Relaxed point defects in Hf4TiN5 (R-3m)

Each is one defect in a periodic cell, named by the atoms that it adds and removes. Nearby atoms may have rearranged, and its site needn't be the most stable one. Unless it was free, the lattice is the bulk crystal's, which may come from another functional.

One interstitial P atom (Hf36N45PTi9), relaxed in r2SCAN with the lattice free:
91
Lattice="-4.8063 -8.3154 -0.0021 -9.6127 0 0 0 7.3882 -12.8729" pbc="T T T"
Ti -14.179 -0.834 -12.834
Ti -8.247 -0.834 -12.834
Ti -9.593 1.821 -12.833
Ti -6.406 1.822 -12.825
Ti -3.22 1.821 -12.833
Ti -11.213 4.312 -12.829
Ti -7.995 4.575 -12.806
Ti -4.818 4.575 -12.806
Ti -6.406 7.326 -12.83
N -12.772 -0.013 -11.579
N -9.653 -0.013 -11.579
N -6.406 0.038 -11.591
N -11.213 2.682 -11.576
N -8.011 2.734 -11.629
N -4.802 2.734 -11.629
N -9.539 5.462 -11.589
N -6.406 5.503 -11.623
N -3.274 5.462 -11.589
Hf -6.406 -1.884 -10.513
Hf -11.213 0.881 -10.36
Hf -6.406 3.654 -10.384
Hf -12.795 -1.888 -10.344
Hf -9.63 -1.888 -10.344
Hf -8.011 0.91 -10.342
Hf -4.802 0.91 -10.342
Hf -9.6 3.646 -10.336
Hf -3.213 3.646 -10.336
N -7.995 -0.977 -9.075
N -4.818 -0.977 -9.075
N -1.6 4.608 -9.094
N -11.213 -0.962 -9.015
N -9.624 1.799 -9.025
N -6.406 1.811 -9.044
N -3.189 1.799 -9.025
N -8.004 4.592 -9.038
N -4.809 4.592 -9.038
Hf -6.406 -0.045 -7.759
Hf -11.213 -2.812 -7.697
Hf -7.978 -2.813 -7.736
Hf -4.835 -2.813 -7.736
Hf -9.615 -0.037 -7.702
Hf -3.198 -0.037 -7.702
Hf -8 2.734 -7.738
Hf -4.813 2.734 -7.738
Hf -1.6 2.751 -7.725
N -6.406 -1.862 -6.452
N -12.773 -1.867 -6.399
N -9.652 -1.867 -6.399
N -11.213 0.841 -6.389
N -8.001 0.891 -6.431
N -4.812 0.891 -6.431
N -9.592 3.649 -6.445
N -3.221 3.649 -6.445
N -6.406 3.659 -6.423
Hf -12.834 -3.734 -5.152
Hf -9.591 -3.734 -5.152
Hf -7.993 -0.98 -5.161
Hf -4.82 -0.98 -5.161
Hf -6.406 -3.727 -5.149
Hf -9.624 1.827 -5.149
Hf -6.406 1.814 -5.141
Hf -3.189 1.827 -5.149
Hf -11.213 -0.956 -4.908
N -11.213 -3.049 -3.887
N -9.396 0.081 -3.898
N -3.417 0.081 -3.898
N -12.805 -5.585 -3.814
N -9.62 -5.585 -3.814
N -6.406 -5.537 -3.811
N -7.973 -2.826 -3.805
N -4.84 -2.826 -3.805
N -6.406 -0.027 -3.811
N -1.6 -0.955 -2.737
Hf -11.213 -4.664 -2.475
Hf -8.018 -4.664 -2.475
Hf -4.795 -4.664 -2.475
Hf -9.466 -1.977 -2.478
Hf -3.347 -1.977 -2.478
Hf -6.406 -1.875 -2.468
Hf -8.002 0.894 -2.477
Hf -4.81 0.894 -2.477
Hf -1.6 1.066 -2.474
N -11.213 -6.509 -1.218
N -8.047 -6.465 -1.197
N -4.766 -6.465 -1.197
N -9.596 -3.785 -1.196
N -3.217 -3.785 -1.196
N -6.406 -3.731 -1.208
N -7.956 -0.945 -1.199
N -4.857 -0.945 -1.199
P -1.6 -0.958 -0.931
